Relaxed structures from a DFT study of an adlayer of atomic W on Si-terminated tetragonal WSi2(112)

They can include metastable forms and reference structures, such as a clean host or a free molecule. Learned potentials proposed many of the starting structures, and made any amorphous part.

A slab (Si60W40), relaxed in rev-vdW-DF2 with the first 48 atoms held:
100
Lattice="12.8777 0 0 -3.2607 9.6582 0 0 0 25" pbc="T T F"
Si 3.079 3.092 6
Si 9.518 3.092 6
Si -0.154 6.311 6
Si 6.285 6.311 6
Si 3.051 9.531 6
Si 9.49 9.531 6
Si 5.51 2.3 6.67
Si 11.949 2.3 6.67
Si 2.276 5.519 6.67
Si 8.715 5.519 6.67
Si -0.957 8.739 6.67
Si 5.482 8.739 6.67
W 1.479 1.485 7.322
W 7.918 1.485 7.322
W 4.685 4.705 7.322
W 11.124 4.705 7.322
W 1.451 7.924 7.322
W 7.89 7.924 7.322
Si 3.887 0.671 7.973
Si 10.326 0.671 7.973
Si 0.654 3.89 7.973
Si 7.093 3.89 7.973
Si 3.86 7.109 7.973
Si 10.299 7.109 7.973
Si 3.085 3.098 8.643
Si 9.524 3.098 8.643
Si -0.148 6.317 8.643
Si 6.29 6.317 8.643
Si 3.057 9.537 8.643
Si 9.496 9.537 8.643
W 5.493 2.283 9.294
W 11.932 2.283 9.294
W 2.26 5.503 9.294
W 8.699 5.503 9.294
W -0.973 8.722 9.294
W 5.465 8.722 9.294
Si 1.462 1.468 9.946
Si 7.901 1.468 9.946
Si 4.668 4.688 9.946
Si 11.107 4.688 9.946
Si 1.435 7.907 9.946
Si 7.874 7.907 9.946
Si 3.893 0.676 10.616
Si 10.332 0.676 10.616
Si 0.66 3.896 10.616
Si 7.099 3.896 10.616
Si 3.866 7.115 10.616
Si 10.304 7.115 10.616
W 3.08 3.075 11.283
W 9.479 3.101 11.311
W -0.174 6.301 11.275
W 6.292 6.297 11.3
W 3.036 9.536 11.307
W 9.501 9.506 11.281
Si 5.488 2.273 11.936
Si -0.964 8.713 11.932
Si 11.893 2.254 12
Si 2.239 5.48 11.98
Si 8.695 5.505 11.959
Si 5.462 8.728 12.021
Si 1.494 1.486 12.577
Si 7.958 1.467 12.644
Si 4.653 4.715 12.612
Si 11.102 4.702 12.578
Si 1.466 7.906 12.59
Si 7.869 7.962 12.603
W 3.885 7.118 13.148
W 0.626 3.862 13.162
W 3.884 0.674 13.266
W 10.365 0.705 13.26
W 7.056 3.939 13.265
W 10.345 7.139 13.273
Si -0.048 6.289 13.929
Si 9.536 9.551 13.883
Si 3.036 3.231 13.978
Si 6.29 6.419 13.985
Si 3.196 9.517 14.035
Si 9.571 3.062 14.107
Si 5.485 2.26 14.528
Si 8.813 5.585 14.651
Si -0.931 8.636 14.676
Si 11.958 2.387 14.89
W 11.201 4.809 15.124
W 1.543 7.889 15.14
W 7.993 7.988 15.146
W 1.571 1.522 15.188
W 7.842 1.608 15.18
W 4.716 4.716 15.23
W 4.549 7.681 15.438
W 0.868 4.276 15.665
Si 9.62 0.029 15.876
W 7.181 4.043 15.852
W 4.013 0.61 16.011
W 10.287 7.127 16.129
W 12.461 0.253 16.416
Si 2.777 5.998 16.475
W 3.104 3.336 16.69
W 0.034 6.577 16.695
W 5.47 2.506 16.975
W -1.369 9.023 17.119

A slab (Si60W40), relaxed in rev-vdW-DF2 with the first 48 atoms held:
100
Lattice="12.8777 0 0 -3.2607 9.6582 0 0 0 25" pbc="T T F"
Si 3.079 3.092 6
Si 9.518 3.092 6
Si -0.154 6.311 6
Si 6.285 6.311 6
Si 3.051 9.531 6
Si 9.49 9.531 6
Si 5.51 2.3 6.67
Si 11.949 2.3 6.67
Si 2.276 5.519 6.67
Si 8.715 5.519 6.67
Si -0.957 8.739 6.67
Si 5.482 8.739 6.67
W 1.479 1.485 7.322
W 7.918 1.485 7.322
W 4.685 4.705 7.322
W 11.124 4.705 7.322
W 1.451 7.924 7.322
W 7.89 7.924 7.322
Si 3.887 0.671 7.973
Si 10.326 0.671 7.973
Si 0.654 3.89 7.973
Si 7.093 3.89 7.973
Si 3.86 7.109 7.973
Si 10.299 7.109 7.973
Si 3.085 3.098 8.643
Si 9.524 3.098 8.643
Si -0.148 6.317 8.643
Si 6.29 6.317 8.643
Si 3.057 9.537 8.643
Si 9.496 9.537 8.643
W 5.493 2.283 9.294
W 11.932 2.283 9.294
W 2.26 5.503 9.294
W 8.699 5.503 9.294
W -0.973 8.722 9.294
W 5.465 8.722 9.294
Si 1.462 1.468 9.946
Si 7.901 1.468 9.946
Si 4.668 4.688 9.946
Si 11.107 4.688 9.946
Si 1.435 7.907 9.946
Si 7.874 7.907 9.946
Si 3.893 0.676 10.616
Si 10.332 0.676 10.616
Si 0.66 3.896 10.616
Si 7.099 3.896 10.616
Si 3.866 7.115 10.616
Si 10.304 7.115 10.616
W 3.052 3.091 11.272
W 9.518 3.079 11.284
W -0.119 6.298 11.342
W 6.258 6.299 11.307
W 3.057 9.535 11.299
W 9.457 9.516 11.282
Si 11.914 2.258 11.882
Si 2.28 5.518 11.991
Si 8.648 5.478 12.019
Si -1.014 8.702 12.008
Si 5.491 8.723 11.974
Si 5.464 2.261 12.052
Si 1.463 1.439 12.572
Si 7.973 1.562 12.606
Si 4.639 4.745 12.628
Si 11.094 4.705 12.627
Si 1.492 7.959 12.552
Si 7.899 7.864 12.662
W 10.325 7.084 13.135
W 3.873 0.703 13.199
W 0.647 3.858 13.153
W 7.02 3.897 13.206
W 10.372 0.672 13.261
W 3.901 7.223 13.284
Si 6.59 0.035 13.897
Si 3.1 3.143 13.863
Si 9.417 3.377 14.011
Si -0.086 6.309 13.976
Si 9.558 9.422 14.025
Si 6.245 6.361 14.071
Si 11.885 2.374 14.381
Si 1.544 8.587 14.938
Si 5.558 8.751 14.881
W 5.168 1.918 15.132
W 1.428 1.593 15.166
W 8.119 1.657 15.204
W 4.564 4.629 15.188
W 7.996 7.825 15.232
W 11.264 4.707 15.321
W 1.341 4.37 15.536
Si 2.829 6.432 15.497
W 7.275 4.621 15.643
W -1.928 7.528 15.57
W 10.564 0.715 15.938
W 0.468 6.896 16.3
W -0.262 9.619 16.298
Si 9.259 5.925 16.433
W 9.539 3.321 16.64
W -0.646 2.546 16.739
W 3.388 2.706 16.732
W -2.991 9.644 16.726
Si 5.783 3.369 17.2

A slab (Si60W42), relaxed in rev-vdW-DF2 with the first 48 atoms held:
102
Lattice="12.8777 0 0 -3.2607 9.6582 0 0 0 25" pbc="T T F"
Si 3.079 3.092 6
Si 9.518 3.092 6
Si -0.154 6.311 6
Si 6.285 6.311 6
Si 3.051 9.531 6
Si 9.49 9.531 6
Si 5.51 2.3 6.67
Si 11.949 2.3 6.67
Si 2.276 5.519 6.67
Si 8.715 5.519 6.67
Si -0.957 8.739 6.67
Si 5.482 8.739 6.67
W 1.479 1.485 7.322
W 7.918 1.485 7.322
W 4.685 4.705 7.322
W 11.124 4.705 7.322
W 1.451 7.924 7.322
W 7.89 7.924 7.322
Si 3.887 0.671 7.973
Si 10.326 0.671 7.973
Si 0.654 3.89 7.973
Si 7.093 3.89 7.973
Si 3.86 7.109 7.973
Si 10.299 7.109 7.973
Si 3.085 3.098 8.643
Si 9.524 3.098 8.643
Si -0.148 6.317 8.643
Si 6.29 6.317 8.643
Si 3.057 9.537 8.643
Si 9.496 9.537 8.643
W 5.493 2.283 9.294
W 11.932 2.283 9.294
W 2.26 5.503 9.294
W 8.699 5.503 9.294
W -0.973 8.722 9.294
W 5.465 8.722 9.294
Si 1.462 1.468 9.946
Si 7.901 1.468 9.946
Si 4.668 4.688 9.946
Si 11.107 4.688 9.946
Si 1.435 7.907 9.946
Si 7.874 7.907 9.946
Si 3.893 0.676 10.616
Si 10.332 0.676 10.616
Si 0.66 3.896 10.616
Si 7.099 3.896 10.616
Si 3.866 7.115 10.616
Si 10.304 7.115 10.616
W 3.083 3.076 11.275
W 9.506 3.087 11.28
W -0.163 6.308 11.265
W 6.281 6.3 11.305
W 3.03 9.543 11.311
W 9.481 9.511 11.285
Si 5.497 2.285 11.94
Si 11.914 2.259 11.936
Si 8.68 5.51 11.922
Si -0.97 8.712 11.895
Si 2.261 5.495 12.031
Si 5.435 8.7 12.018
Si 11.125 4.697 12.549
Si 1.483 1.479 12.56
Si 7.922 1.466 12.614
Si 4.662 4.727 12.635
Si 1.484 7.899 12.605
Si 7.852 7.93 12.61
W 3.889 0.681 13.226
W 0.644 3.877 13.184
W 3.857 7.12 13.249
W 10.313 7.107 13.243
W 10.361 0.694 13.263
W 7.118 3.922 13.256
Si 3.069 3.121 13.913
Si 9.519 3.128 13.93
Si -0.114 6.304 13.878
Si 9.52 9.513 13.959
Si 6.218 6.359 14.121
Si 3.13 9.499 14.114
Si -0.925 8.673 14.467
Si 11.989 2.264 14.581
Si 5.639 2.377 14.588
Si 8.648 5.593 14.588
W 1.634 1.417 15.193
W 8.012 1.614 15.173
W 4.572 4.644 15.209
W 11.143 4.779 15.16
W 1.93 5.231 15.185
W 1.395 7.913 15.186
W 7.963 8.028 15.18
Si 5.351 8.651 15.175
W 4.206 0.78 15.822
Si 3.733 6.989 15.927
W 10.439 0.726 15.956
W 7.048 4.037 16.021
W 10.383 7.162 16.065
W 9.801 3.117 16.636
W 12.823 0.154 16.715
W -0.025 3.184 16.695
W 2.56 3.289 16.686
W -0.021 5.958 16.73
W -0.813 8.858 16.908
W 8.815 5.384 17.073

A slab (Si60W42), relaxed in rev-vdW-DF2 with the first 48 atoms held:
102
Lattice="12.8777 0 0 -3.2607 9.6582 0 0 0 25" pbc="T T F"
Si 3.079 3.092 6
Si 9.518 3.092 6
Si -0.154 6.311 6
Si 6.285 6.311 6
Si 3.051 9.531 6
Si 9.49 9.531 6
Si 5.51 2.3 6.67
Si 11.949 2.3 6.67
Si 2.276 5.519 6.67
Si 8.715 5.519 6.67
Si -0.957 8.739 6.67
Si 5.482 8.739 6.67
W 1.479 1.485 7.322
W 7.918 1.485 7.322
W 4.685 4.705 7.322
W 11.124 4.705 7.322
W 1.451 7.924 7.322
W 7.89 7.924 7.322
Si 3.887 0.671 7.973
Si 10.326 0.671 7.973
Si 0.654 3.89 7.973
Si 7.093 3.89 7.973
Si 3.86 7.109 7.973
Si 10.299 7.109 7.973
Si 3.085 3.098 8.643
Si 9.524 3.098 8.643
Si -0.148 6.317 8.643
Si 6.29 6.317 8.643
Si 3.057 9.537 8.643
Si 9.496 9.537 8.643
W 5.493 2.283 9.294
W 11.932 2.283 9.294
W 2.26 5.503 9.294
W 8.699 5.503 9.294
W -0.973 8.722 9.294
W 5.465 8.722 9.294
Si 1.462 1.468 9.946
Si 7.901 1.468 9.946
Si 4.668 4.688 9.946
Si 11.107 4.688 9.946
Si 1.435 7.907 9.946
Si 7.874 7.907 9.946
Si 3.893 0.676 10.616
Si 10.332 0.676 10.616
Si 0.66 3.896 10.616
Si 7.099 3.896 10.616
Si 3.866 7.115 10.616
Si 10.304 7.115 10.616
W 3.069 3.082 11.303
W 9.499 3.087 11.288
W 6.274 6.282 11.327
W 3.044 9.545 11.259
W 9.478 9.502 11.297
W -0.149 6.324 11.362
Si 11.907 2.249 11.88
Si 5.491 2.3 11.909
Si 8.683 5.503 11.927
Si -0.972 8.733 11.94
Si 2.26 5.52 11.985
Si 5.476 8.697 11.96
Si 1.464 1.443 12.604
Si 7.939 1.494 12.561
Si 4.643 4.733 12.642
Si 11.089 4.7 12.608
Si 1.507 7.95 12.614
Si 7.884 7.893 12.623
W 0.604 3.85 13.143
W 3.932 0.711 13.242
W 7.106 3.873 13.25
W 10.306 7.12 13.227
W 3.911 7.173 13.238
W 10.345 0.67 13.262
Si 3.193 9.523 13.781
Si 2.925 3.222 13.862
Si 9.477 3.092 14.018
Si -0.122 6.157 13.981
Si 9.488 9.492 14.047
Si 6.219 6.298 14.14
Si 11.871 2.349 14.414
Si 5.62 2.246 14.515
Si 8.721 5.512 14.535
Si -0.614 8.68 14.552
Si 5.54 8.696 14.797
W 1.318 1.549 15.245
W 7.929 1.45 15.205
W 4.338 4.809 15.187
W 7.971 7.878 15.233
W 11.072 4.643 15.311
W 1.41 4.544 15.56
Si 2.744 6.762 15.671
W 1.727 9.286 15.775
W -2.364 7.324 15.92
W 10.454 0.692 15.992
W 6.851 4.159 15.98
W 3.796 2.35 16.088
W 0.299 6.909 16.26
W -0.607 2.609 16.757
W 9.517 3.02 16.785
W -0.651 9.534 16.826
W 9.58 9.636 16.905
W 6.121 1.76 17.013
W 8.884 5.459 16.963

A slab (Si60W42), relaxed in rev-vdW-DF2 with the first 48 atoms held:
102
Lattice="12.8777 0 0 -3.2607 9.6582 0 0 0 25" pbc="T T F"
Si 3.079 3.092 6
Si 9.518 3.092 6
Si -0.154 6.311 6
Si 6.285 6.311 6
Si 3.051 9.531 6
Si 9.49 9.531 6
Si 5.51 2.3 6.67
Si 11.949 2.3 6.67
Si 2.276 5.519 6.67
Si 8.715 5.519 6.67
Si -0.957 8.739 6.67
Si 5.482 8.739 6.67
W 1.479 1.485 7.322
W 7.918 1.485 7.322
W 4.685 4.705 7.322
W 11.124 4.705 7.322
W 1.451 7.924 7.322
W 7.89 7.924 7.322
Si 3.887 0.671 7.973
Si 10.326 0.671 7.973
Si 0.654 3.89 7.973
Si 7.093 3.89 7.973
Si 3.86 7.109 7.973
Si 10.299 7.109 7.973
Si 3.085 3.098 8.643
Si 9.524 3.098 8.643
Si -0.148 6.317 8.643
Si 6.29 6.317 8.643
Si 3.057 9.537 8.643
Si 9.496 9.537 8.643
W 5.493 2.283 9.294
W 11.932 2.283 9.294
W 2.26 5.503 9.294
W 8.699 5.503 9.294
W -0.973 8.722 9.294
W 5.465 8.722 9.294
Si 1.462 1.468 9.946
Si 7.901 1.468 9.946
Si 4.668 4.688 9.946
Si 11.107 4.688 9.946
Si 1.435 7.907 9.946
Si 7.874 7.907 9.946
Si 3.893 0.676 10.616
Si 10.332 0.676 10.616
Si 0.66 3.896 10.616
Si 7.099 3.896 10.616
Si 3.866 7.115 10.616
Si 10.304 7.115 10.616
W 3.068 3.083 11.28
W 9.495 3.079 11.303
W 6.278 6.286 11.327
W 3.046 9.547 11.298
W 9.476 9.503 11.3
W -0.145 6.324 11.358
Si 5.5 2.297 11.903
Si 11.909 2.252 11.895
Si 8.694 5.508 11.916
Si -0.971 8.732 11.929
Si 2.263 5.498 11.989
Si 5.466 8.732 11.966
Si 1.471 1.457 12.577
Si 4.619 4.743 12.638
Si 11.11 4.678 12.605
Si 1.51 7.948 12.593
Si 7.874 7.899 12.626
Si 7.886 1.477 12.655
W 0.613 3.829 13.147
W 3.903 0.728 13.187
W 7.119 3.916 13.229
W 10.317 7.12 13.2
W 3.917 7.184 13.221
W 10.338 0.679 13.272
Si 2.943 3.133 13.93
Si 9.503 3.062 14.038
Si -0.09 6.17 13.977
Si 3.071 9.453 14.036
Si 9.492 9.48 14.033
Si 6.169 6.354 14.136
Si 11.967 2.241 14.445
Si 5.405 2.488 14.483
Si 8.849 5.543 14.514
Si -0.62 8.682 14.564
Si 5.464 8.785 14.795
W 1.527 1.398 15.249
W 4.348 4.679 15.241
W 7.94 7.916 15.214
W 7.821 1.615 15.286
W 11.152 4.618 15.29
Si 2.592 6.742 15.299
W 1.363 4.543 15.653
W 4.496 0.454 15.812
W 6.971 4.441 15.817
W -2.336 7.222 15.897
W 10.371 0.694 16.042
W 0.307 7.041 16.263
W -0.51 2.613 16.747
W 3.088 2.888 16.718
W 9.602 3.054 16.773
W 9.468 9.643 16.832
W 5.667 2.441 16.917
W 8.99 5.511 17.012
W -0.871 9.307 17.09

A slab (Si60W42), relaxed in rev-vdW-DF2 with the first 48 atoms held:
102
Lattice="12.8777 0 0 -3.2607 9.6582 0 0 0 25" pbc="T T F"
Si 3.079 3.092 6
Si 9.518 3.092 6
Si -0.154 6.311 6
Si 6.285 6.311 6
Si 3.051 9.531 6
Si 9.49 9.531 6
Si 5.51 2.3 6.67
Si 11.949 2.3 6.67
Si 2.276 5.519 6.67
Si 8.715 5.519 6.67
Si -0.957 8.739 6.67
Si 5.482 8.739 6.67
W 1.479 1.485 7.322
W 7.918 1.485 7.322
W 4.685 4.705 7.322
W 11.124 4.705 7.322
W 1.451 7.924 7.322
W 7.89 7.924 7.322
Si 3.887 0.671 7.973
Si 10.326 0.671 7.973
Si 0.654 3.89 7.973
Si 7.093 3.89 7.973
Si 3.86 7.109 7.973
Si 10.299 7.109 7.973
Si 3.085 3.098 8.643
Si 9.524 3.098 8.643
Si -0.148 6.317 8.643
Si 6.29 6.317 8.643
Si 3.057 9.537 8.643
Si 9.496 9.537 8.643
W 5.493 2.283 9.294
W 11.932 2.283 9.294
W 2.26 5.503 9.294
W 8.699 5.503 9.294
W -0.973 8.722 9.294
W 5.465 8.722 9.294
Si 1.462 1.468 9.946
Si 7.901 1.468 9.946
Si 4.668 4.688 9.946
Si 11.107 4.688 9.946
Si 1.435 7.907 9.946
Si 7.874 7.907 9.946
Si 3.893 0.676 10.616
Si 10.332 0.676 10.616
Si 0.66 3.896 10.616
Si 7.099 3.896 10.616
Si 3.866 7.115 10.616
Si 10.304 7.115 10.616
W 3.077 3.091 11.268
W 9.516 3.091 11.268
W -0.156 6.31 11.268
W 6.283 6.31 11.268
W 3.05 9.53 11.268
W 9.489 9.53 11.268
Si 5.467 2.258 12.024
Si 11.906 2.257 12.024
Si 2.233 5.477 12.024
Si 8.673 5.477 12.024
Si -1 8.697 12.024
Si 5.439 8.696 12.024
Si 1.484 1.49 12.544
Si 7.923 1.49 12.544
Si 4.69 4.71 12.544
Si 11.129 4.709 12.544
Si 1.457 7.929 12.544
Si 7.896 7.929 12.544
W 3.873 0.658 13.301
W 10.312 0.658 13.302
W 0.639 3.877 13.302
W 7.079 3.877 13.301
W 3.845 7.096 13.302
W 10.284 7.097 13.301
Si 3.13 3.141 13.845
Si 9.568 3.142 13.845
Si -0.104 6.361 13.845
Si 6.335 6.36 13.845
Si 3.101 9.58 13.845
Si 9.541 9.58 13.845
W 1.593 1.599 15.081
W 8.031 1.599 15.081
Si 5.376 2.162 15.058
Si 11.815 2.162 15.057
W 4.798 4.818 15.081
W 11.237 4.819 15.081
Si 2.143 5.382 15.057
Si 8.582 5.382 15.058
W 1.565 8.038 15.081
W 8.004 8.038 15.081
Si -1.09 8.601 15.057
Si 5.349 8.601 15.057
W 3.832 0.609 16.207
W 10.271 0.609 16.207
W 0.599 3.828 16.206
W 7.037 3.829 16.207
W 3.804 7.048 16.207
W 10.243 7.048 16.207
W 0.032 0.028 16.418
W 6.472 0.028 16.418
W 3.238 3.248 16.418
W 9.677 3.247 16.418
W 0.005 6.467 16.418
W 6.443 6.467 16.418

A slab (Si60W46), relaxed in rev-vdW-DF2 with the first 48 atoms held:
106
Lattice="12.8777 0 0 -3.2607 9.6582 0 0 0 25" pbc="T T F"
Si 3.079 3.092 6
Si 9.518 3.092 6
Si -0.154 6.311 6
Si 6.285 6.311 6
Si 3.051 9.531 6
Si 9.49 9.531 6
Si 5.51 2.3 6.67
Si 11.949 2.3 6.67
Si 2.276 5.519 6.67
Si 8.715 5.519 6.67
Si -0.957 8.739 6.67
Si 5.482 8.739 6.67
W 1.479 1.485 7.322
W 7.918 1.485 7.322
W 4.685 4.705 7.322
W 11.124 4.705 7.322
W 1.451 7.924 7.322
W 7.89 7.924 7.322
Si 3.887 0.671 7.973
Si 10.326 0.671 7.973
Si 0.654 3.89 7.973
Si 7.093 3.89 7.973
Si 3.86 7.109 7.973
Si 10.299 7.109 7.973
Si 3.085 3.098 8.643
Si 9.524 3.098 8.643
Si -0.148 6.317 8.643
Si 6.29 6.317 8.643
Si 3.057 9.537 8.643
Si 9.496 9.537 8.643
W 5.493 2.283 9.294
W 11.932 2.283 9.294
W 2.26 5.503 9.294
W 8.699 5.503 9.294
W -0.973 8.722 9.294
W 5.465 8.722 9.294
Si 1.462 1.468 9.946
Si 7.901 1.468 9.946
Si 4.668 4.688 9.946
Si 11.107 4.688 9.946
Si 1.435 7.907 9.946
Si 7.874 7.907 9.946
Si 3.893 0.676 10.616
Si 10.332 0.676 10.616
Si 0.66 3.896 10.616
Si 7.099 3.896 10.616
Si 3.866 7.115 10.616
Si 10.304 7.115 10.616
W 3.084 3.102 11.286
W 9.507 3.087 11.282
W -0.159 6.294 11.306
W 6.272 6.308 11.298
W 3.05 9.524 11.286
W 9.488 9.532 11.342
Si 5.5 2.288 11.932
Si 11.915 2.288 11.949
Si 8.687 5.484 11.941
Si -0.972 8.7 11.924
Si 2.262 5.506 11.95
Si 5.456 8.714 11.96
Si 1.494 1.506 12.556
Si 7.925 1.489 12.554
Si 4.681 4.704 12.588
Si 11.12 4.671 12.614
Si 1.444 7.921 12.57
Si 7.863 7.905 12.614
W 3.911 0.66 13.16
W 0.662 3.912 13.215
W 10.299 7.088 13.24
W 10.321 0.683 13.267
W 7.089 3.883 13.27
W 3.852 7.113 13.29
Si 3.087 3.018 13.865
Si -0.207 6.339 13.947
Si 3.103 9.523 13.916
Si 9.553 3.095 13.963
Si 6.303 6.29 13.962
Si 9.408 9.477 13.955
Si -1.026 8.873 14.542
Si -0.697 2.251 14.613
Si 8.678 5.435 14.627
Si 5.449 2.288 14.665
Si 2.271 5.575 14.697
Si 5.483 8.674 14.744
W 7.995 1.5 15.12
W 1.382 8.112 15.145
W 4.707 4.757 15.197
W 7.908 7.872 15.243
W 11.114 4.639 15.283
W 3.199 1.172 15.845
W 1.579 3.273 15.886
W -2.395 7.16 15.952
W 10.519 0.65 16.083
W 0.581 0.473 16.206
W 3.7 7.253 16.213
W 6.949 3.72 16.263
W 5.973 0.497 16.508
W 0.412 5.818 16.472
W 6.176 6.488 16.661
W 9.572 2.998 16.793
W -0.723 2.812 17.026
W -0.343 8.29 17.011
W 4.51 2.913 17.148
W 8.613 5.511 17.062
W 5.037 9.262 17.179
W 2.864 5.005 17.294

A slab (Si60W46), relaxed in rev-vdW-DF2 with the first 48 atoms held:
106
Lattice="12.8777 0 0 -3.2607 9.6582 0 0 0 25" pbc="T T F"
Si 3.079 3.092 6
Si 9.518 3.092 6
Si -0.154 6.311 6
Si 6.285 6.311 6
Si 3.051 9.531 6
Si 9.49 9.531 6
Si 5.51 2.3 6.67
Si 11.949 2.3 6.67
Si 2.276 5.519 6.67
Si 8.715 5.519 6.67
Si -0.957 8.739 6.67
Si 5.482 8.739 6.67
W 1.479 1.485 7.322
W 7.918 1.485 7.322
W 4.685 4.705 7.322
W 11.124 4.705 7.322
W 1.451 7.924 7.322
W 7.89 7.924 7.322
Si 3.887 0.671 7.973
Si 10.326 0.671 7.973
Si 0.654 3.89 7.973
Si 7.093 3.89 7.973
Si 3.86 7.109 7.973
Si 10.299 7.109 7.973
Si 3.085 3.098 8.643
Si 9.524 3.098 8.643
Si -0.148 6.317 8.643
Si 6.29 6.317 8.643
Si 3.057 9.537 8.643
Si 9.496 9.537 8.643
W 5.493 2.283 9.294
W 11.932 2.283 9.294
W 2.26 5.503 9.294
W 8.699 5.503 9.294
W -0.973 8.722 9.294
W 5.465 8.722 9.294
Si 1.462 1.468 9.946
Si 7.901 1.468 9.946
Si 4.668 4.688 9.946
Si 11.107 4.688 9.946
Si 1.435 7.907 9.946
Si 7.874 7.907 9.946
Si 3.893 0.676 10.616
Si 10.332 0.676 10.616
Si 0.66 3.896 10.616
Si 7.099 3.896 10.616
Si 3.866 7.115 10.616
Si 10.304 7.115 10.616
W 3.071 3.096 11.304
W 9.51 3.083 11.298
W -0.167 6.295 11.272
W 6.278 6.303 11.286
W 3.052 9.532 11.284
W 9.478 9.522 11.284
Si 5.489 2.284 11.943
Si 11.917 2.265 11.95
Si 8.696 5.492 11.932
Si -0.978 8.715 11.898
Si 2.241 5.498 11.956
Si 5.464 8.708 11.961
Si 1.433 7.92 12.52
Si 1.474 1.468 12.585
Si 7.934 1.474 12.566
Si 4.671 4.723 12.587
Si 11.117 4.691 12.62
Si 7.894 7.915 12.585
W 3.887 0.693 13.218
W 10.319 7.11 13.229
W 10.33 0.658 13.276
W 0.65 3.904 13.26
W 7.1 3.889 13.271
W 3.862 7.128 13.263
Si 3.035 3.112 13.931
Si 6.331 6.303 13.924
Si 3.101 9.513 13.877
Si 9.533 3.08 13.964
Si -0.209 6.246 14.039
Si 9.47 9.53 13.976
Si -1.002 8.804 14.44
Si 11.893 2.22 14.623
Si 5.509 2.346 14.589
Si 8.712 5.438 14.591
Si 2.254 5.582 14.698
Si 5.423 8.629 14.79
W 1.396 7.994 15.038
W 7.969 1.49 15.143
W 1.438 1.458 15.215
W 4.724 4.832 15.191
W 8.015 7.871 15.187
W 11.113 4.585 15.35
W 0.816 3.901 16.02
W -2.231 7.062 16.036
W 3.632 7.277 16.242
W 5.548 0.48 16.306
W 10.32 0.462 16.251
W 6.919 3.769 16.282
W 3.632 2.467 16.377
W 6.145 6.667 16.584
W 0.374 6.413 16.713
W 9.449 3.029 16.762
W -0.406 9.239 16.768
W -3.106 9.375 16.765
W 8.56 5.588 17.01
W 11.977 2.172 17.085
W 2.922 4.863 17.162
W 4.628 9.454 17.192

A slab (Si60W46), relaxed in rev-vdW-DF2 with the first 48 atoms held:
106
Lattice="12.8777 0 0 -3.2607 9.6582 0 0 0 25" pbc="T T F"
Si 3.079 3.092 6
Si 9.518 3.092 6
Si -0.154 6.311 6
Si 6.285 6.311 6
Si 3.051 9.531 6
Si 9.49 9.531 6
Si 5.51 2.3 6.67
Si 11.949 2.3 6.67
Si 2.276 5.519 6.67
Si 8.715 5.519 6.67
Si -0.957 8.739 6.67
Si 5.482 8.739 6.67
W 1.479 1.485 7.322
W 7.918 1.485 7.322
W 4.685 4.705 7.322
W 11.124 4.705 7.322
W 1.451 7.924 7.322
W 7.89 7.924 7.322
Si 3.887 0.671 7.973
Si 10.326 0.671 7.973
Si 0.654 3.89 7.973
Si 7.093 3.89 7.973
Si 3.86 7.109 7.973
Si 10.299 7.109 7.973
Si 3.085 3.098 8.643
Si 9.524 3.098 8.643
Si -0.148 6.317 8.643
Si 6.29 6.317 8.643
Si 3.057 9.537 8.643
Si 9.496 9.537 8.643
W 5.493 2.283 9.294
W 11.932 2.283 9.294
W 2.26 5.503 9.294
W 8.699 5.503 9.294
W -0.973 8.722 9.294
W 5.465 8.722 9.294
Si 1.462 1.468 9.946
Si 7.901 1.468 9.946
Si 4.668 4.688 9.946
Si 11.107 4.688 9.946
Si 1.435 7.907 9.946
Si 7.874 7.907 9.946
Si 3.893 0.676 10.616
Si 10.332 0.676 10.616
Si 0.66 3.896 10.616
Si 7.099 3.896 10.616
Si 3.866 7.115 10.616
Si 10.304 7.115 10.616
W 3.082 3.103 11.285
W 9.51 3.086 11.291
W -0.16 6.295 11.314
W 6.272 6.306 11.302
W 3.047 9.523 11.281
W 9.489 9.533 11.361
Si 5.503 2.289 11.928
Si 11.92 2.295 11.949
Si 2.265 5.51 11.943
Si 8.688 5.481 11.939
Si -0.971 8.702 11.926
Si 5.455 8.715 11.941
Si 1.501 1.504 12.553
Si 7.921 1.486 12.556
Si 4.685 4.699 12.58
Si 11.115 4.667 12.635
Si 1.443 7.919 12.575
Si 7.858 7.898 12.623
W 3.921 0.658 13.155
W 10.324 0.679 13.236
W 0.67 3.924 13.215
W 10.29 7.092 13.231
W 7.087 3.882 13.267
W 3.856 7.108 13.28
Si 3.097 3.012 13.863
Si 3.093 9.524 13.921
Si 9.536 3.094 13.995
Si -0.217 6.339 13.959
Si 6.277 6.296 13.988
Si 9.409 9.45 14.009
Si -0.998 8.918 14.548
Si -0.53 2.284 14.636
Si 8.644 5.472 14.603
Si 5.484 8.701 14.623
Si 5.472 2.26 14.675
Si 2.272 5.565 14.698
W 7.988 1.479 15.136
W 4.7 4.729 15.183
W 1.4 8.116 15.156
W 11.048 4.671 15.323
W 7.844 7.868 15.304
W 10.659 0.768 15.928
W 3.29 1.177 15.864
W 1.665 3.257 15.925
W -2.396 7.229 15.913
W 0.667 0.499 16.232
W 3.713 7.249 16.199
W 6.975 3.723 16.257
W 6.039 0.469 16.536
W 0.421 5.804 16.462
W 6.162 6.398 16.735
W 9.567 2.999 16.842
W -0.712 2.936 16.994
W 8.7 5.515 17.031
W -0.323 8.286 17.02
W 5.279 9.136 17.038
W 4.59 2.937 17.166
W 2.903 5.04 17.315
